Relaxed crystal structures

Ti5As2 (P4/mmm), relaxed in r2SCAN+rVV10:
{"group": "P4/mmm", "cell": {"a": 4.01, "c": 7.268}, "sites": [["Ti", "1a", 0, 0, 0], ["Ti", "4i", 0, 0.5, 0.2686], ["As", "1c", 0.5, 0.5, 0], ["As", "1d", 0.5, 0.5, 0.5]]}

Ti5As2 (P21/m), relaxed in r2SCAN+rVV10:
{"group": "P2_1/m", "cell": {"a": 6.691, "b": 3.47, "c": 9.985, "beta": 104.14}, "sites": [["Ti", "2e", -0.0023, 0.25, 0.111], ["Ti", "2e", 0.3538, 0.75, 0.2238], ["Ti", "2e", 0.6716, 0.75, 0.0144], ["Ti", "2e", 0.9035, 0.75, 0.3638], ["Ti", "2e", 0.6158, 0.25, 0.4487], ["As", "2e", 0.6512, 0.25, 0.2019], ["As", "2e", 0.2013, 0.25, 0.3777]]}

Ti5As2 (C2/m), relaxed in r2SCAN+rVV10:
{"group": "C2/m", "cell": {"a": 15.401, "b": 3.523, "c": 9.626, "beta": 120.19}, "sites": [["Ti", "2a", 0, 0, 0], ["Ti", "2c", 0, 0, 0.5], ["Ti", "4i", 0.554, 0, 0.7873], ["Ti", "4i", 0.3545, 0, 0.8033], ["Ti", "4i", 0.2022, 0, 0.0453], ["Ti", "4i", 0.3091, 0, 0.4359], ["As", "4i", 0.904, 0, 0.6646], ["As", "4i", 0.1718, 0, 0.7526]]}

Ti5As2 (Pnma), relaxed in r2SCAN+rVV10:
{"group": "Pnma", "cell": {"a": 9.722, "b": 3.513, "c": 13.217}, "sites": [["Ti", "4c", 0.6953, 0.25, 0.2482], ["Ti", "4c", 0.9589, 0.75, 0.3037], ["Ti", "4c", 0.1106, 0.75, 0.0581], ["Ti", "4c", 0.7821, 0.75, 0.1033], ["Ti", "4c", 0.585, 0.25, 0.049], ["As", "4c", 0.9569, 0.25, 0.1537], ["As", "4c", 0.3176, 0.25, 0.0803]]}

Ti5As2 (Pnma), relaxed in r2SCAN+rVV10:
{"group": "Pnma", "cell": {"a": 7.24, "b": 3.531, "c": 17.709}, "sites": [["Ti", "4c", 0.8325, 0.25, 0.1644], ["Ti", "4c", 0.1745, 0.75, 0.2207], ["Ti", "4c", 0.2313, 0.25, 0.0898], ["Ti", "4c", 0.959, 0.75, 0.0625], ["Ti", "4c", 0.5394, 0.75, 0.0909], ["As", "4c", 0.7288, 0.25, 0.0156], ["As", "4c", 0.4701, 0.25, 0.2001]]}

Ti5As2 (Pmc21), relaxed in r2SCAN+rVV10:
{"group": "Pmc2_1", "cell": {"a": 3.472, "b": 19.341, "c": 6.691}, "sites": [["Ti", "2a", 0, 0.1994, 0.957], ["Ti", "2b", 0.5, 0.2559, 0.272], ["Ti", "2b", 0.5, 0.1508, 0.6637], ["Ti", "2b", 0.5, 0.3249, 0.772], ["Ti", "2a", 0, 0.3684, 0.4508], ["Ti", "2a", 0, 0.4647, 0.866], ["Ti", "2b", 0.5, 0.4207, 0.1823], ["Ti", "2b", 0.5, 0.0895, 0.0416], ["Ti", "2a", 0, 0.0333, 0.7265], ["Ti", "2a", 0, 0.1372, 0.3328], ["As", "2a", 0, 0.2449, 0.5773], ["As", "2a", 0, 0.3334, 0.0632], ["As", "2b", 0.5, 0.4534, 0.5697], ["As", "2b", 0.5, 0.0419, 0.4247]]}

Ti5As2 (P21/m), relaxed in r2SCAN+rVV10:
{"group": "P2_1/m", "cell": {"a": 6.687, "b": 3.475, "c": 48.378, "beta": 92.85}, "sites": [["Ti", "2e", 0.9666, 0.25, 0.0216], ["Ti", "2e", 0.2893, 0.75, 0.0442], ["Ti", "2e", 0.6655, 0.75, 0.0025], ["Ti", "2e", 0.492, 0.25, 0.0934], ["Ti", "2e", 0.7988, 0.75, 0.071], ["Ti", "2e", 0.2068, 0.75, 0.1126], ["Ti", "2e", 0.5942, 0.75, 0.137], ["Ti", "2e", 0.2875, 0.25, 0.1594], ["Ti", "2e", 0.8791, 0.25, 0.1179], ["Ti", "2e", 0.1198, 0.75, 0.2087], ["Ti", "2e", 0.7972, 0.25, 0.1863], ["Ti", "2e", 0.4173, 0.25, 0.2278], ["Ti", "2e", 0.0498, 0.25, 0.2528], ["Ti", "2e", 0.3731, 0.75, 0.2753], ["Ti", "2e", 0.7503, 0.75, 0.2333], ["Ti", "2e", 0.883, 0.75, 0.3029], ["Ti", "2e", 0.568, 0.25, 0.3203], ["Ti", "2e", 0.9974, 0.25, 0.3589], ["Ti", "2e", 0.3074, 0.75, 0.3414], ["Ti", "2e", 0.5069, 0.25, 0.3866], ["Ti", "2e", 0.8318, 0.75, 0.4046], ["Ti", "2e", 0.4319, 0.75, 0.444], ["Ti", "2e", 0.1071, 0.25, 0.4261], ["Ti", "2e", 0.9417, 0.75, 0.4713], ["Ti", "2e", 0.6298, 0.25, 0.4892], ["As", "2e", 0.5907, 0.25, 0.0408], ["As", "2e", 0.1019, 0.25, 0.0742], ["As", "2e", 0.9841, 0.75, 0.1561], ["As", "2e", 0.4962, 0.75, 0.1896], ["As", "2e", 0.6767, 0.25, 0.2709], ["As", "2e", 0.1755, 0.25, 0.3064], ["As", "2e", 0.7, 0.75, 0.3542], ["As", "2e", 0.2139, 0.75, 0.3919], ["As", "2e", 0.7245, 0.25, 0.4387], ["As", "2e", 0.2381, 0.25, 0.4767]]}

Ti5As2 (Cmmm), relaxed in r2SCAN+rVV10:
{"group": "Cmmm", "cell": {"a": 3.712, "b": 32.792, "c": 3.696}, "sites": [["Ti", "2b", 0.5, 0, 0], ["Ti", "2d", 0, 0, 0.5], ["Ti", "4j", 0, 0.576, 0.5], ["Ti", "4i", 0, 0.1374, 0], ["Ti", "4i", 0, 0.7153, 0], ["Ti", "4j", 0, 0.2145, 0.5], ["As", "4i", 0, 0.0589, 0], ["As", "4j", 0, 0.6552, 0.5]]}

Ti5Ge2 (P21/m), no spin, relaxed in r2SCAN+rVV10:
{"group": "P2_1/m", "cell": {"a": 6.829, "b": 3.473, "c": 9.994, "beta": 105.3}, "sites": [["Ti", "2e", -0.0012, 0.25, 0.1082], ["Ti", "2e", 0.3591, 0.75, 0.2268], ["Ti", "2e", 0.6702, 0.75, 0.0069], ["Ti", "2e", 0.908, 0.75, 0.3708], ["Ti", "2e", 0.6083, 0.25, 0.4432], ["Ge", "2e", 0.6617, 0.25, 0.2017], ["Ge", "2e", 0.1997, 0.25, 0.3781]]}

Ti5Ge2 (Pnma), no spin, relaxed in r2SCAN+rVV10:
{"group": "Pnma", "cell": {"a": 9.738, "b": 3.52, "c": 13.373}, "sites": [["Ti", "4c", 0.6942, 0.25, 0.2482], ["Ti", "4c", 0.9528, 0.75, 0.3026], ["Ti", "4c", 0.1088, 0.75, 0.0546], ["Ti", "4c", 0.776, 0.75, 0.1036], ["Ti", "4c", 0.5808, 0.25, 0.053], ["Ge", "4c", 0.9564, 0.25, 0.1516], ["Ge", "4c", 0.3139, 0.25, 0.079]]}
